Relaxed point defects in InAlO3 (P63/mmc)

Each is one defect in a periodic cell, named by the atoms that it adds and removes. Nearby atoms may have rearranged, and its site needn't be the most stable one. Unless it was free, the lattice is the bulk crystal's, which may come from another functional.

One interstitial Cu atom (Al18CuIn18O54, charge +3, atomic moments summing to 1.9 μB), loosely relaxed in HSE06:
91
Lattice="9.7531 0 0 4.8765 8.4464 0 0 0 11.8731" pbc="T T T"
In 6.502 -0.001 0.041
In 9.755 5.633 0.044
In 13.003 5.633 0.043
O 3.157 1.822 1.093
O 9.847 1.819 1.09
O 6.503 1.892 1.1
O 11.377 4.613 1.085
O 4.89 4.687 1.1
O 8.113 4.686 1.1
O 9.685 7.547 1.085
O 13.07 7.547 1.086
O 6.499 7.62 1.093
Cu 1.623 0.938 1.809
Al 11.376 4.71 2.937
O 9.756 5.633 2.931
O 12.996 5.631 2.931
Al 9.767 7.498 2.937
Al 12.982 7.496 2.936
O 11.375 8.44 2.932
O 0.134 0.078 2.987
O 3.119 0.074 2.986
Al 6.502 1.872 2.979
O 1.623 2.662 2.984
O 4.886 2.821 2.959
O 8.117 2.821 2.96
Al 4.872 4.695 2.979
Al 8.13 4.695 2.979
O 6.501 5.619 2.961
Al 3.361 1.94 3.158
Al 9.642 1.94 3.162
Al 6.502 7.381 3.161
O 6.502 1.879 4.843
O 11.378 4.634 4.787
O 4.877 4.693 4.843
O 8.127 4.692 4.844
O 9.702 7.537 4.787
O 13.055 7.538 4.784
O 3.275 1.892 4.934
O 9.728 1.891 4.938
O 6.501 7.481 4.937
In 9.759 5.635 5.897
In 12.999 5.635 5.897
In 11.379 8.441 5.895
In 4.892 2.825 6.001
In 8.113 2.826 6.003
In 11.379 2.832 6.009
In 6.503 5.615 6.001
In 8.141 8.44 6.009
In 14.617 8.44 6.01
O 4.896 0.923 7.028
O 8.11 0.922 7.028
O 3.246 3.78 7.028
O 6.503 3.756 7.033
O 9.762 3.781 7.029
O 4.853 6.564 7.028
O 8.154 6.565 7.029
O 11.381 6.571 6.968
O 1.627 0.941 7.051
Al 1.628 0.941 8.886
Al 4.91 0.949 8.885
Al 8.098 0.949 8.885
O 4.884 2.821 8.877
O 8.126 2.821 8.876
Al 3.276 3.779 8.885
Al 6.504 3.756 8.91
Al 9.734 3.78 8.885
O 6.505 5.628 8.878
O 9.772 5.643 8.913
O 12.991 5.642 8.912
Al 4.87 6.541 8.885
Al 8.139 6.542 8.885
Al 11.381 6.572 8.899
O 11.38 8.432 8.913
O 11.382 2.833 8.965
O 8.144 8.443 8.963
O 14.62 8.442 8.962
O 1.627 0.94 10.774
O 4.929 0.991 10.782
O 8.077 0.991 10.781
O 3.322 3.776 10.782
O 6.503 3.755 10.777
O 9.685 3.775 10.782
O 4.895 6.501 10.781
O 8.112 6.503 10.782
O 11.38 6.571 10.839
In 11.38 2.894 11.614
In 8.196 8.41 11.617
In 14.562 8.408 11.614
In 4.905 2.833 11.865
In 8.101 2.832 11.863
In 6.503 5.601 11.861

One interstitial Cu atom (Al18CuIn18O54, charge +2, atomic moments summing to 1 μB), loosely relaxed in HSE06:
91
Lattice="9.7531 0 0 4.8765 8.4464 0 0 0 11.8731" pbc="T T T"
In 6.502 0.002 0.028
In 4.875 2.816 0.039
In 3.252 5.631 0.031
In 9.756 5.634 0.061
O 3.114 1.8 1.105
O 6.496 1.882 1.102
O 9.765 1.95 1.1
O 4.878 4.686 1.103
O 8.114 4.685 1.104
O 11.391 4.65 1.079
O 6.569 7.475 1.1
O 9.722 7.541 1.08
O 13.075 7.55 1.076
Cu 1.517 0.875 1.676
O 0.147 0.086 2.915
O 4.86 2.806 2.938
O 9.755 5.633 2.931
O 13.002 5.646 2.943
Al 13.01 7.512 2.94
O 11.389 8.437 2.944
O 3.228 0.008 3.024
Al 6.489 1.87 2.984
O 1.621 2.798 3.028
O 8.09 2.834 2.993
Al 4.863 4.684 2.984
Al 8.13 4.694 2.987
Al 11.382 4.705 2.963
O 6.5 5.587 2.996
Al 9.764 7.506 2.962
Al 3.303 1.909 3.097
Al 9.673 1.998 3.107
Al 6.565 7.376 3.106
O 11.379 4.698 4.833
O 9.755 7.508 4.832
O 13.075 7.549 4.792
O 3.262 1.884 4.91
O 6.484 1.882 4.851
O 9.731 1.886 4.907
O 4.869 4.675 4.851
O 8.144 4.701 4.862
O 6.498 7.485 4.906
In 13.007 5.644 5.904
In 11.39 8.445 5.903
In 0.004 0.004 5.994
In 4.879 2.817 6.001
In 8.114 2.826 5.973
In 11.379 2.836 5.961
In 6.503 5.614 5.971
In 9.767 5.641 5.951
In 8.145 8.439 5.962
O 1.636 0.946 7.043
O 4.887 0.918 7.03
O 8.118 0.932 7.025
O 3.237 3.775 7.03
O 6.504 3.756 7.036
O 9.762 3.759 7.03
O 4.866 6.566 7.025
O 8.135 6.576 7.03
O 11.408 6.589 7.002
Al 1.626 0.94 8.887
Al 4.896 0.947 8.89
Al 8.101 0.951 8.882
O 4.878 2.818 8.877
O 8.124 2.822 8.893
Al 3.267 3.768 8.89
Al 6.499 3.753 8.913
Al 9.739 3.776 8.886
O 6.505 5.626 8.895
O 9.776 5.646 8.883
O 12.999 5.634 8.92
Al 4.873 6.542 8.882
Al 8.139 6.548 8.886
Al 11.388 6.576 8.903
O 11.378 8.443 8.923
O 11.38 2.825 8.973
O 8.135 8.445 8.971
O 14.62 8.442 8.95
O 1.612 0.93 10.791
O 4.909 0.986 10.787
O 8.082 0.981 10.772
O 6.482 3.742 10.788
O 3.308 3.761 10.786
O 9.693 3.796 10.767
O 4.888 6.509 10.771
O 8.134 6.498 10.767
O 11.382 6.572 10.82
In 14.554 8.402 11.628
In 11.361 2.902 11.657
In 8.193 8.388 11.66
In 8.102 2.834 11.867
In 6.505 5.6 11.865

One interstitial Cu atom (Al18CuIn18O54, charge +1), loosely relaxed in HSE06:
91
Lattice="9.7531 0 0 4.8765 8.4464 0 0 0 11.8731" pbc="T T T"
In 6.504 0.013 0.026
In 9.753 5.643 0.02
In 13.008 5.645 0.008
O 3.301 1.912 1.083
O 6.504 1.898 1.082
O 9.695 1.928 1.081
O 4.879 4.701 1.08
O 8.123 4.696 1.08
O 11.383 4.676 1.061
O 6.515 7.45 1.085
O 9.723 7.537 1.061
O 13.04 7.535 1.058
Cu 1.607 0.935 1.522
O 6.502 0.004 2.924
O 9.756 5.642 2.929
O 13 5.645 2.937
Al 9.755 7.517 2.95
Al 13.006 7.52 2.949
O 0.011 0.016 2.988
O 3.245 0.013 2.997
Al 3.309 1.922 3.029
Al 6.501 1.885 2.965
Al 9.692 1.928 3.033
O 4.894 2.836 2.976
O 8.106 2.838 2.987
O 11.376 2.818 2.982
Al 4.874 4.703 2.964
Al 8.129 4.704 2.965
Al 11.379 4.705 2.95
O 6.501 5.613 2.979
Al 6.507 7.443 3.033
O 6.499 1.875 4.842
O 4.871 4.706 4.843
O 8.137 4.712 4.844
O 11.377 4.701 4.824
O 9.759 7.518 4.825
O 13.005 7.523 4.824
O 3.26 1.899 4.865
O 9.746 1.896 4.867
O 6.502 7.501 4.866
In 3.261 0.008 5.916
In 6.504 0.006 5.926
In 9.748 0.008 5.925
In 4.884 2.831 5.943
In 8.121 2.832 5.934
In 11.381 2.836 5.936
In 6.503 5.633 5.947
In 9.761 5.646 5.921
In 13.001 5.646 5.91
O 1.63 0.947 7.012
O 4.873 0.945 7.008
O 8.134 0.948 7.008
O 3.248 3.773 7.009
O 6.506 3.763 7.011
O 9.759 3.768 7.009
O 4.871 6.587 7.008
O 8.136 6.591 7.008
O 11.385 6.58 7.001
O 3.26 0.012 8.931
O 6.505 0.007 8.875
O 9.752 0.012 8.926
Al 1.63 0.952 8.861
Al 4.895 0.956 8.87
Al 8.114 0.957 8.868
O 4.883 2.831 8.873
O 8.129 2.832 8.88
O 11.383 2.834 8.917
Al 3.265 3.778 8.87
Al 6.505 3.767 8.883
Al 9.746 3.779 8.87
O 6.507 5.641 8.869
O 9.764 5.649 8.878
O 13.002 5.648 8.887
Al 4.876 6.567 8.867
Al 8.136 6.568 8.868
Al 11.382 6.583 8.888
O 1.627 0.955 10.762
O 4.919 0.974 10.754
O 8.089 0.972 10.751
O 3.289 3.784 10.754
O 6.501 3.768 10.759
O 9.724 3.789 10.752
O 4.884 6.538 10.75
O 8.13 6.536 10.751
O 11.379 6.586 10.788
In 11.38 2.899 11.704
In 8.191 8.422 11.688
In 14.567 8.422 11.681
In 8.109 2.839 11.845
In 4.896 2.837 11.859
In 6.504 5.62 11.857

One interstitial Cu atom (Al18CuIn18O54, atomic moments summing to 0.7 μB), loosely relaxed in HSE06:
91
Lattice="9.7531 0 0 4.8765 8.4464 0 0 0 11.8731" pbc="T T T"
In 6.506 0.014 0.032
In 9.755 5.643 0.02
In 13.008 5.643 0.026
O 13.065 7.552 1.049
O 3.257 1.892 1.095
O 6.497 1.899 1.094
O 9.696 2.034 1.128
O 4.881 4.692 1.094
O 8.126 4.701 1.095
O 11.385 4.694 1.077
O 6.6 7.396 1.128
O 9.745 7.529 1.076
Cu 1.468 0.858 1.449
O 6.517 0.007 2.937
O 9.756 5.643 2.948
O 13.008 5.656 2.941
Al 13.028 7.532 2.94
O 0.033 0.029 2.995
O 3.266 0.013 3.014
Al 3.283 1.906 3.018
Al 6.494 1.887 2.973
Al 9.699 1.962 3.034
O 4.879 2.826 2.984
O 8.087 2.845 3.014
O 11.389 2.837 3.011
Al 4.872 4.695 2.973
Al 8.128 4.704 2.973
Al 11.385 4.713 2.96
O 6.498 5.595 3.011
Al 6.538 7.434 3.034
Al 9.765 7.519 2.96
O 11.384 4.717 4.835
O 9.77 7.516 4.835
O 13.017 7.527 4.822
O 3.254 1.891 4.871
O 6.494 1.875 4.85
O 9.744 1.906 4.867
O 4.864 4.702 4.85
O 8.146 4.715 4.853
O 6.512 7.499 4.867
In 3.266 0.007 5.923
In 6.509 0.007 5.924
In 9.754 0.012 5.906
In 4.878 2.827 5.945
In 8.12 2.836 5.933
In 11.383 2.841 5.929
In 6.506 5.63 5.939
In 9.765 5.649 5.932
In 13.004 5.65 5.918
O 1.619 0.944 7.009
O 4.876 0.944 7.012
O 8.144 0.947 7.006
O 3.248 3.77 7.012
O 6.5 3.763 7.009
O 9.761 3.765 7.008
O 4.879 6.596 7.006
O 8.133 6.589 7.008
O 11.393 6.587 7.006
O 3.263 0.009 8.908
O 6.503 0.01 8.866
O 9.742 0.005 8.949
Al 1.636 0.956 8.852
Al 4.892 0.954 8.874
Al 8.101 0.967 8.855
O 4.881 2.829 8.87
O 8.126 2.837 8.863
O 11.383 2.838 8.904
Al 3.263 3.776 8.874
Al 6.503 3.765 8.885
Al 9.749 3.782 8.869
O 6.509 5.636 8.86
O 13.004 5.644 8.871
O 9.768 5.652 8.863
Al 4.878 6.549 8.855
Al 8.139 6.569 8.869
Al 11.386 6.585 8.892
O 1.644 0.961 10.737
O 8.059 0.997 10.736
O 9.721 3.794 10.743
O 4.887 6.497 10.736
O 8.135 6.535 10.743
O 4.915 0.969 10.755
O 3.286 3.786 10.755
O 6.494 3.76 10.759
O 11.387 6.587 10.781
In 14.552 8.412 11.559
In 11.376 2.905 11.724
In 8.193 8.416 11.718
In 4.88 2.828 11.871
In 8.104 2.846 11.855
In 6.507 5.61 11.859
